Relaxed structures from a DFT study of interstitial Cu at the coherent twin boundary on (111) in ZnSe (F-43m)

They can include metastable forms and reference structures, such as a clean host or a free molecule. Learned potentials proposed many of the starting structures, and made any amorphous part.

A guest at one site (CuSe120Zn120, charge +1), relaxed in r2SCAN:
241
Lattice="12.0207 -6.9402 0 0 13.8803 0 0 0 32.7394" pbc="T T T"
Se 6.011 -3.47 2.439
Se 10.007 -3.464 2.438
Se 0 0 2.402
Se 4.018 0.007 2.438
Se 8.014 0 2.44
Se 2.014 3.476 2.438
Se 6.01 3.47 2.439
Se 10.018 3.458 2.438
Se 0 6.941 2.439
Se 4.007 6.94 2.44
Se 8.004 6.947 2.438
Se 2.003 10.398 2.438
Zn 2.048 -1.182 3.223
Zn 0 2.365 3.223
Zn 9.973 5.758 3.223
Zn 8.008 -4.623 3.259
Zn 6.017 -1.162 3.252
Zn 10.019 -1.148 3.252
Zn 4.013 2.317 3.259
Zn 8.006 2.31 3.252
Zn 2.003 5.792 3.252
Zn 6.004 5.778 3.252
Zn 0 9.247 3.259
Zn 4.015 9.251 3.252
Cu 0.001 0.001 4.88
Se 8.003 -4.62 5.714
Se 2.031 -1.172 5.73
Se 6.02 -1.15 5.711
Se 10.008 -1.151 5.711
Se 0 2.345 5.73
Se 4.018 2.32 5.714
Se 8.014 2.302 5.711
Se 2.014 5.789 5.711
Se 6.001 5.79 5.711
Se 9.991 5.768 5.73
Se 0 9.241 5.714
Se 4.007 9.242 5.711
Zn 9.973 -5.757 6.587
Zn 4.108 -2.371 6.592
Zn 8.016 -2.312 6.561
Zn 2.049 1.183 6.587
Zn 6.011 1.155 6.561
Zn 10.015 1.158 6.561
Zn 4.006 4.628 6.561
Zn 7.914 4.569 6.592
Zn 0 4.743 6.592
Zn 2.006 8.098 6.561
Zn 6.01 8.095 6.561
Zn 0 11.515 6.587
Se 10.016 -5.782 9.018
Se 4.01 -2.315 9.02
Se 8.015 -2.313 9.008
Se 2.005 1.158 9.018
Se 6.01 1.156 9.008
Se 10.017 1.158 9.008
Se 0 4.63 9.02
Se 4.006 4.627 9.008
Se 8.012 4.626 9.02
Se 2.004 8.098 9.008
Se 6.011 8.097 9.008
Se 0 11.565 9.018
Zn 8.007 -4.622 9.845
Zn 2.003 -1.156 9.842
Zn 6.017 -1.153 9.845
Zn 10.011 -1.152 9.845
Zn 0 2.313 9.842
Zn 4.014 2.318 9.845
Zn 8.013 2.306 9.845
Zn 2.01 5.788 9.845
Zn 6.004 5.787 9.845
Zn 10.018 5.784 9.842
Zn 0 9.245 9.845
Zn 4.008 9.246 9.845
Se 8.014 -4.626 12.284
Se 2.004 -1.157 12.281
Se 6.011 -1.157 12.284
Se 10.017 -1.156 12.284
Se 0 2.315 12.281
Se 4.007 2.314 12.284
Se 8.013 2.313 12.284
Se 2.004 5.784 12.284
Se 6.01 5.784 12.284
Se 10.017 5.783 12.281
Se 0 9.254 12.284
Se 4.008 9.253 12.284
Zn 6.01 -3.47 13.109
Zn 10.017 -3.469 13.107
Zn 0 0 13.105
Zn 4.008 0 13.107
Zn 8.014 0 13.11
Zn 2.004 3.471 13.107
Zn 6.01 3.47 13.109
Zn 10.017 3.469 13.107
Zn 0 6.94 13.109
Zn 4.007 6.94 13.11
Zn 8.013 6.941 13.107
Zn 2.004 10.409 13.107
Se 0 0 15.549
Se 6.011 -3.47 15.552
Se 10.018 -3.47 15.551
Se 4.007 0 15.551
Se 8.014 0 15.553
Se 2.003 3.47 15.551
Se 6.01 3.47 15.552
Se 10.017 3.471 15.551
Se 0 6.94 15.552
Se 4.007 6.94 15.553
Se 8.014 6.94 15.551
Se 2.004 10.411 15.551
Zn 10.018 -5.783 16.371
Zn 4.007 -2.313 16.372
Zn 8.014 -2.314 16.373
Zn 2.003 1.157 16.371
Zn 6.01 1.157 16.373
Zn 10.017 1.157 16.373
Zn 0 4.627 16.372
Zn 4.007 4.627 16.373
Zn 8.014 4.627 16.372
Zn 2.003 8.097 16.373
Zn 6.011 8.097 16.373
Zn 0 11.567 16.371
Se 10.017 -5.783 18.82
Se 4.007 -2.313 18.82
Se 8.014 -2.313 18.82
Se 2.003 1.157 18.82
Se 6.01 1.157 18.82
Se 10.017 1.157 18.82
Se 0 4.627 18.82
Se 4.007 4.627 18.82
Se 8.014 4.627 18.82
Se 2.003 8.097 18.82
Se 6.011 8.097 18.82
Se 0 11.567 18.819
Zn 8.014 -4.627 19.636
Zn 2.003 -1.157 19.636
Zn 6.01 -1.157 19.636
Zn 10.017 -1.157 19.636
Zn 0 2.313 19.636
Zn 4.007 2.313 19.636
Zn 8.014 2.313 19.636
Zn 2.003 5.784 19.636
Zn 6.01 5.784 19.636
Zn 10.017 5.784 19.636
Zn 0 9.254 19.636
Zn 4.007 9.254 19.636
Se 8.014 -4.627 22.088
Se 2.003 -1.157 22.088
Se 6.01 -1.157 22.088
Se 10.017 -1.157 22.088
Se 0 2.313 22.088
Se 4.007 2.313 22.088
Se 8.014 2.313 22.088
Se 2.004 5.783 22.088
Se 6.01 5.784 22.088
Se 10.017 5.784 22.088
Se 0 9.254 22.088
Se 4.007 9.254 22.088
Zn 6.01 -3.47 22.905
Zn 10.017 -3.47 22.906
Zn 0 0 22.906
Zn 4.007 0 22.906
Zn 8.014 0 22.906
Zn 2.003 3.47 22.906
Zn 6.01 3.47 22.905
Zn 10.017 3.47 22.906
Zn 0 6.94 22.905
Zn 4.007 6.94 22.906
Zn 8.014 6.94 22.906
Zn 2.003 10.41 22.906
Se 6.01 -3.47 25.367
Se 10.017 -3.47 25.368
Se 0 0 25.368
Se 4.007 0 25.368
Se 8.014 0 25.368
Se 2.003 3.47 25.368
Se 6.011 3.471 25.367
Se 10.017 3.47 25.368
Se 0 6.939 25.367
Se 4.007 6.94 25.368
Se 8.014 6.94 25.368
Se 2.004 10.41 25.368
Zn 8.013 -4.626 26.175
Zn 2.004 -1.157 26.177
Zn 6.011 -1.156 26.178
Zn 10.017 -1.156 26.178
Zn 0 2.314 26.177
Zn 4.008 2.314 26.175
Zn 8.014 2.313 26.178
Zn 2.004 5.784 26.178
Zn 6.01 5.784 26.178
Zn 10.017 5.783 26.177
Zn 0 9.253 26.175
Zn 4.007 9.253 26.178
Se 8.011 -4.625 28.635
Se 2.004 -1.157 28.638
Se 6.01 -1.156 28.637
Se 10.017 -1.157 28.637
Se 0 2.314 28.638
Se 4.01 2.315 28.635
Se 8.014 2.313 28.637
Se 2.004 5.783 28.637
Se 6.011 5.784 28.637
Se 10.017 5.783 28.638
Se 0 9.25 28.635
Se 4.007 9.254 28.637
Zn 10.013 -5.781 29.433
Zn 4.008 -2.314 29.442
Zn 8.014 -2.312 29.443
Zn 2.008 1.16 29.433
Zn 6.012 1.156 29.443
Zn 10.016 1.156 29.443
Zn 0 4.628 29.442
Zn 4.007 4.628 29.443
Zn 8.013 4.626 29.442
Zn 2.005 8.096 29.443
Zn 6.009 8.096 29.443
Zn 0 11.562 29.433
Se 10.003 -5.775 31.903
Se 4.01 -2.315 31.906
Se 8.013 -2.312 31.906
Se 2.018 1.165 31.903
Se 6.012 1.157 31.906
Se 10.017 1.156 31.906
Se 0 4.63 31.906
Se 4.008 4.628 31.906
Se 8.011 4.625 31.906
Se 2.004 8.096 31.906
Se 6.009 8.097 31.906
Se 0 11.551 31.903
Zn 0 0 32.58
Zn 6.014 -3.472 32.715
Zn 10.018 -3.458 32.713
Zn 4.017 -0.007 32.713
Zn 8.014 0 32.716
Zn 2.003 3.482 32.713
Zn 6.007 3.468 32.715
Zn 10.007 3.465 32.713
Zn 0 6.944 32.715
Zn 4.007 6.94 32.716
Zn 8.004 6.934 32.713
Zn 2.015 10.405 32.713

A guest at one site (CuSe120Zn120, charge +1), relaxed in r2SCAN:
241
Lattice="12.0207 -6.9402 0 0 13.8803 0 0 0 32.7394" pbc="T T T"
Se 10.007 -3.468 2.431
Se 4.007 -0.017 2.431
Se 8.014 -0.004 2.431
Se 12.01 0.001 2.431
Se 2.003 3.465 2.394
Se 6.021 3.472 2.431
Se 10.018 3.466 2.432
Se 4.018 6.942 2.431
Se 8.014 6.936 2.431
Se 2.004 10.406 2.431
Se 6.01 10.406 2.432
Se 0 13.864 2.431
Zn 11.976 -4.657 3.216
Zn 6.019 -1.164 3.245
Zn 4.052 2.283 3.215
Zn 8.021 2.304 3.245
Zn 2.004 5.831 3.216
Zn 10.009 5.776 3.245
Zn 8.007 9.244 3.245
Zn 0.002 9.258 3.245
Zn 4.006 9.258 3.245
Zn 10.012 -1.158 3.251
Zn 6.016 5.783 3.251
Zn 2.004 12.713 3.251
Cu 2.004 3.469 4.872
Se 11.995 -4.646 5.722
Se 6.01 -1.172 5.704
Se 10.007 -1.155 5.706
Se 4.033 2.294 5.722
Se 8.024 2.315 5.704
Se 12.011 2.315 5.704
Se 2.004 5.812 5.723
Se 6.021 5.785 5.706
Se 10.018 5.768 5.704
Se 4.017 9.255 5.704
Se 8.004 9.256 5.704
Se 2.004 12.707 5.707
Zn 8.014 -2.319 6.554
Zn 11.976 -2.292 6.58
Zn 2.004 1.101 6.579
Zn 6.11 1.095 6.585
Zn 10.019 1.154 6.554
Zn 4.052 4.649 6.579
Zn 8.014 4.621 6.554
Zn 12.018 4.624 6.554
Zn 9.918 8.035 6.585
Zn 6.009 8.094 6.554
Zn 2.004 8.211 6.586
Zn 4.01 11.564 6.554
Se 8.014 -2.318 9.001
Se 12.019 -2.317 9.011
Se 2.004 1.151 9.011
Se 6.013 1.151 9.012
Se 10.018 1.152 9.001
Se 4.008 4.623 9.011
Se 8.014 4.622 9.001
Se 2.004 8.096 9.013
Se 6.01 8.093 9.001
Se 10.015 8.092 9.012
Se 0 11.564 9.001
Se 4.007 11.564 9.001
Zn 6.011 -1.168 9.838
Zn 10.01 -1.157 9.838
Zn 0 2.309 9.835
Zn 4.007 2.309 9.835
Zn 8.021 2.313 9.837
Zn 12.014 2.314 9.838
Zn 2.004 5.779 9.835
Zn 6.018 5.784 9.838
Zn 10.017 5.772 9.838
Zn 4.013 9.254 9.838
Zn 8.007 9.253 9.838
Zn 2.004 12.711 9.838
Se 6.011 -1.161 12.277
Se 10.017 -1.161 12.277
Se -0.001 2.309 12.274
Se 4.008 2.309 12.274
Se 8.015 2.309 12.277
Se 2.004 5.78 12.274
Se 6.011 5.779 12.277
Se 10.017 5.779 12.277
Se 8.013 9.249 12.277
Se 0 9.25 12.277
Se 4.007 9.25 12.277
Se 2.004 12.719 12.277
Zn 10.016 -3.474 13.1
Zn 4.007 -0.005 13.1
Zn 8.014 -0.004 13.101
Zn 2.004 3.466 13.098
Zn 6.012 3.466 13.1
Zn 10.017 3.466 13.103
Zn -0.001 6.937 13.1
Zn 4.008 6.937 13.1
Zn 8.014 6.936 13.102
Zn 2.004 10.406 13.102
Zn 6.011 10.406 13.103
Zn 0 13.875 13.1
Se 10.018 -3.475 15.544
Se 4.007 -0.004 15.544
Se 8.014 -0.004 15.545
Se 2.004 3.466 15.542
Se 6.01 3.466 15.544
Se 10.017 3.466 15.546
Se 0 6.936 15.544
Se 4.007 6.936 15.544
Se 8.014 6.936 15.545
Se 2.004 10.406 15.545
Se 6.01 10.406 15.546
Se 0 13.876 15.544
Zn 8.014 -2.318 16.365
Zn 2.003 1.153 16.364
Zn 6.01 1.152 16.365
Zn 10.018 1.152 16.366
Zn 0 4.622 16.364
Zn 4.007 4.622 16.364
Zn 8.013 4.622 16.365
Zn 2.003 8.093 16.365
Zn 6.01 8.092 16.366
Zn 10.017 8.093 16.365
Zn 0 11.563 16.366
Zn 4.007 11.563 16.366
Se 8.014 -2.318 18.813
Se 2.003 1.153 18.812
Se 6.01 1.152 18.813
Se 10.017 1.152 18.813
Se 0 4.622 18.813
Se 4.007 4.622 18.812
Se 8.014 4.622 18.813
Se 2.003 8.093 18.813
Se 6.01 8.092 18.813
Se 10.017 8.093 18.813
Se 0 11.563 18.813
Se 4.007 11.563 18.813
Zn 6.01 -1.161 19.629
Zn 10.018 -1.161 19.629
Zn 0 2.309 19.629
Zn 4.007 2.309 19.629
Zn 8.014 2.309 19.629
Zn 2.003 5.779 19.629
Zn 6.01 5.779 19.629
Zn 10.017 5.779 19.629
Zn 0 9.249 19.629
Zn 4.007 9.249 19.629
Zn 8.014 9.249 19.629
Zn 2.003 12.72 19.629
Se 6.01 -1.161 22.081
Se 10.017 -1.161 22.081
Se 0 2.309 22.081
Se 4.007 2.309 22.081
Se 8.014 2.309 22.081
Se 2.003 5.779 22.081
Se 6.01 5.779 22.081
Se 10.017 5.779 22.081
Se 0 9.249 22.081
Se 4.007 9.249 22.081
Se 8.014 9.249 22.081
Se 2.003 12.719 22.081
Zn 10.017 -3.475 22.899
Zn 4.007 -0.004 22.899
Zn 8.014 -0.004 22.898
Zn 2.003 3.466 22.899
Zn 6.01 3.466 22.899
Zn 10.017 3.466 22.899
Zn 0 6.936 22.899
Zn 4.007 6.936 22.899
Zn 8.014 6.936 22.898
Zn 2.003 10.406 22.898
Zn 6.01 10.406 22.899
Zn 0 13.876 22.899
Se 10.017 -3.474 25.361
Se 4.007 -0.004 25.361
Se 8.013 -0.004 25.36
Se 2.003 3.466 25.361
Se 6.01 3.466 25.361
Se 10.017 3.466 25.361
Se 0 6.936 25.361
Se 4.007 6.936 25.361
Se 8.015 6.936 25.36
Se 2.003 10.405 25.36
Se 6.01 10.406 25.361
Se 0 13.876 25.361
Zn 6.01 -1.161 26.171
Zn 10.017 -1.161 26.169
Zn 0 2.309 26.17
Zn 4.007 2.309 26.17
Zn 8.014 2.309 26.171
Zn 2.004 5.779 26.17
Zn 6.011 5.78 26.169
Zn 10.017 5.779 26.171
Zn 0 9.249 26.171
Zn 4.007 9.249 26.171
Zn 8.014 9.249 26.171
Zn 2.004 12.718 26.169
Se 6.01 -1.161 28.63
Se 10.014 -1.159 28.628
Se 0 2.309 28.631
Se 4.007 2.309 28.631
Se 8.014 2.309 28.63
Se 2.004 5.779 28.631
Se 6.014 5.781 28.628
Se 10.018 5.779 28.63
Se 0 9.249 28.63
Se 4.007 9.249 28.63
Se 8.014 9.249 28.63
Se 2.003 12.715 28.628
Zn 8.013 -2.318 29.436
Zn 12.016 -2.315 29.426
Zn 2.004 1.147 29.426
Zn 6.012 1.152 29.434
Zn 10.017 1.154 29.436
Zn 4.012 4.625 29.425
Zn 8.015 4.622 29.436
Zn 2.004 8.094 29.435
Zn 6.01 8.094 29.436
Zn 10.016 8.092 29.435
Zn -0.001 11.562 29.436
Zn 4.008 11.562 29.436
Se 8.012 -2.318 31.899
Se 12.007 -2.309 31.896
Se 2.004 1.136 31.896
Se 6.014 1.151 31.899
Se 10.017 1.153 31.899
Se 4.022 4.631 31.896
Se 8.016 4.622 31.899
Se 2.004 8.096 31.899
Se 6.011 8.094 31.899
Se 10.014 8.091 31.899
Se -0.001 11.561 31.899
Se 4.008 11.561 31.899
Zn 2.004 3.466 32.572
Zn 10.007 -3.481 32.705
Zn 4.018 -0.009 32.705
Zn 8.017 -0.006 32.708
Zn 6.021 3.459 32.705
Zn 10.017 3.466 32.709
Zn 0.001 6.948 32.705
Zn 4.006 6.948 32.705
Zn 8.011 6.934 32.708
Zn 12.01 6.931 32.705
Zn 2.004 10.41 32.708
Zn 6.01 10.406 32.709

A guest at one site (CuSe120Zn120, charge +1), relaxed in r2SCAN:
241
Lattice="12.0207 -6.9402 0 0 13.8803 0 0 0 32.7394" pbc="T T T"
Se 6.007 -3.468 2.432
Se 10.017 -3.469 2.433
Se 0 0 2.432
Se 4.009 0 2.433
Se 8.014 0 2.432
Se 2.005 3.471 2.433
Se 6.014 3.472 2.432
Se 10.017 3.469 2.433
Se 0 6.936 2.432
Se 4.007 6.94 2.432
Se 8.013 6.941 2.433
Se 2.004 10.409 2.433
Zn 8.011 -4.625 3.228
Zn 2.005 -1.157 3.228
Zn 6.013 -1.156 3.237
Zn 10.016 -1.156 3.237
Zn 0 2.315 3.228
Zn 4.011 2.315 3.228
Zn 8.014 2.311 3.237
Zn 2.006 5.784 3.237
Zn 6.009 5.785 3.237
Zn 10.016 5.783 3.228
Zn 0 9.249 3.228
Zn 4.007 9.251 3.237
Se 8.003 -4.62 5.695
Se 2.006 -1.158 5.698
Se 6.013 -1.154 5.703
Se 10.014 -1.156 5.703
Se 0 2.316 5.698
Se 4.018 2.32 5.696
Se 8.016 2.31 5.703
Se 2.007 5.784 5.703
Se 6.008 5.786 5.703
Se 10.016 5.782 5.698
Se 0 9.241 5.696
Se 4.006 9.25 5.703
Zn 10.004 -5.776 6.47
Zn 4.012 -2.316 6.498
Zn 8.013 -2.312 6.517
Zn 2.017 1.164 6.47
Zn 6.012 1.157 6.517
Zn 10.017 1.155 6.517
Zn 0 4.632 6.498
Zn 4.008 4.628 6.517
Zn 8.009 4.624 6.498
Zn 2.004 8.095 6.517
Zn 6.009 8.097 6.517
Zn 0.001 11.552 6.47
Se 9.963 -5.752 8.965
Se 4.05 -2.338 8.972
Se 8.021 -2.309 8.989
Se 6.012 1.149 8.989
Se 2.058 1.188 8.965
Se 10.01 1.16 8.989
Se 4.001 4.631 8.989
Se 7.972 4.602 8.972
Se 0 4.676 8.972
Se 2.011 8.1 8.989
Se 6.01 8.089 8.989
Se 0.001 11.504 8.965
Cu 0 0 9.126
Zn 6.025 -1.153 9.834
Zn 10.008 -1.146 9.834
Zn 8.01 2.3 9.834
Zn 2.013 5.794 9.834
Zn 5.997 5.787 9.834
Zn 4.011 9.24 9.834
Zn 7.911 -4.567 9.895
Zn 2.119 -1.223 9.861
Zn 0 2.447 9.861
Zn 4.111 2.373 9.895
Zn 9.902 5.717 9.861
Zn 0 9.134 9.895
Se 8.016 -4.628 12.308
Se 2.012 -1.161 12.284
Se 6.015 -1.16 12.276
Se 10.018 -1.151 12.276
Se 0 2.323 12.284
Se 4.006 2.313 12.308
Se 8.009 2.311 12.276
Se 2.003 5.789 12.276
Se 6.006 5.78 12.276
Se 10.009 5.779 12.284
Se 0 9.255 12.308
Se 4.012 9.251 12.276
Zn 6.004 -3.466 13.122
Zn 10.018 -3.452 13.119
Zn 0 0 13.096
Zn 4.022 -0.009 13.119
Zn 8.014 0 13.112
Zn 2.003 3.488 13.119
Zn 6.018 3.474 13.122
Zn 10.002 3.462 13.119
Zn 0 6.932 13.122
Zn 4.007 6.94 13.112
Zn 7.999 6.931 13.119
Zn 2.019 10.402 13.119
Se 0 0 15.537
Se 6.01 -3.469 15.559
Se 10.018 -3.468 15.556
Se 4.008 -0.002 15.556
Se 8.014 0 15.552
Se 2.003 3.472 15.556
Se 6.011 3.471 15.559
Se 10.016 3.47 15.556
Se 0 6.939 15.559
Se 4.007 6.94 15.552
Se 8.013 6.939 15.556
Se 2.006 10.41 15.556
Zn 10.019 -5.784 16.375
Zn 4.008 -2.314 16.385
Zn 8.014 -2.312 16.381
Zn 2.002 1.156 16.375
Zn 6.012 1.156 16.381
Zn 10.016 1.156 16.381
Zn 0 4.628 16.385
Zn 4.007 4.629 16.381
Zn 8.013 4.626 16.385
Zn 2.005 8.096 16.381
Zn 6.009 8.096 16.381
Zn 0 11.569 16.375
Se 10.019 -5.784 18.817
Se 4.007 -2.313 18.826
Se 8.014 -2.313 18.823
Se 2.002 1.156 18.817
Se 6.01 1.156 18.823
Se 10.017 1.157 18.823
Se 0 4.627 18.826
Se 4.007 4.627 18.823
Se 8.014 4.627 18.826
Se 2.004 8.097 18.823
Se 6.011 8.096 18.823
Se 0 11.568 18.817
Zn 8.015 -4.628 19.642
Zn 2.003 -1.156 19.643
Zn 6.011 -1.157 19.645
Zn 10.017 -1.156 19.645
Zn 0 2.312 19.643
Zn 4.006 2.313 19.642
Zn 8.013 2.313 19.645
Zn 2.004 5.784 19.645
Zn 6.01 5.783 19.645
Zn 10.018 5.784 19.643
Zn 0 9.255 19.642
Zn 4.007 9.253 19.645
Se 8.015 -4.627 22.088
Se 2.003 -1.157 22.089
Se 6.011 -1.157 22.09
Se 10.017 -1.156 22.09
Se 0 2.313 22.089
Se 4.006 2.313 22.088
Se 8.014 2.313 22.09
Se 2.004 5.784 22.09
Se 6.01 5.783 22.09
Se 10.018 5.784 22.089
Se 0 9.254 22.088
Se 4.007 9.253 22.09
Zn 6.011 -3.471 22.912
Zn 10.018 -3.47 22.912
Zn 0 0 22.913
Zn 4.007 0 22.912
Zn 8.014 0 22.914
Zn 2.003 3.47 22.912
Zn 6.009 3.469 22.912
Zn 10.017 3.47 22.912
Zn 0 6.941 22.912
Zn 4.007 6.94 22.914
Zn 8.014 6.94 22.912
Zn 2.003 10.41 22.912
Se 6.011 -3.47 25.368
Se 10.017 -3.47 25.368
Se 0 0 25.368
Se 4.007 0 25.368
Se 8.014 0 25.369
Se 2.003 3.47 25.368
Se 6.01 3.47 25.368
Se 10.017 3.47 25.368
Se 0 6.94 25.368
Se 4.007 6.94 25.369
Se 8.014 6.94 25.368
Se 2.004 10.41 25.368
Zn 8.014 -4.627 26.183
Zn 2.004 -1.157 26.183
Zn 6.01 -1.157 26.183
Zn 10.018 -1.157 26.183
Zn 0 2.313 26.183
Zn 4.007 2.313 26.183
Zn 8.014 2.313 26.183
Zn 2.003 5.783 26.183
Zn 6.011 5.783 26.183
Zn 10.017 5.783 26.183
Zn 0 9.254 26.183
Zn 4.007 9.254 26.183
Se 8.014 -4.627 28.637
Se 2.003 -1.157 28.637
Se 6.01 -1.157 28.637
Se 10.017 -1.157 28.637
Se 0 2.313 28.637
Se 4.007 2.313 28.637
Se 8.014 2.313 28.637
Se 2.004 5.783 28.637
Se 6.011 5.783 28.637
Se 10.018 5.783 28.637
Se 0 9.253 28.637
Se 4.007 9.253 28.637
Zn 10.017 -5.784 29.446
Zn 4.007 -2.313 29.445
Zn 8.014 -2.314 29.445
Zn 2.004 1.157 29.446
Zn 6.011 1.157 29.445
Zn 10.018 1.156 29.445
Zn 0 4.626 29.445
Zn 4.007 4.627 29.445
Zn 8.014 4.627 29.445
Zn 2.004 8.097 29.445
Zn 6.011 8.097 29.445
Zn 0 11.567 29.446
Se 10.017 -5.783 31.904
Se 4.007 -2.313 31.904
Se 8.014 -2.314 31.904
Se 2.004 1.157 31.904
Se 6.011 1.157 31.904
Se 10.018 1.156 31.904
Se 0 4.626 31.904
Se 4.008 4.627 31.904
Se 8.015 4.627 31.904
Se 2.003 8.096 31.904
Se 6.01 8.097 31.904
Se 0 11.567 31.904
Zn 6.01 -3.47 32.709
Zn 10.017 -3.47 32.709
Zn 0 0 32.708
Zn 4.008 0 32.709
Zn 8.014 0 32.709
Zn 2.004 3.47 32.709
Zn 6.012 3.471 32.709
Zn 10.017 3.469 32.709
Zn 0 6.939 32.709
Zn 4.007 6.94 32.709
Zn 8.014 6.94 32.709
Zn 2.004 10.41 32.709
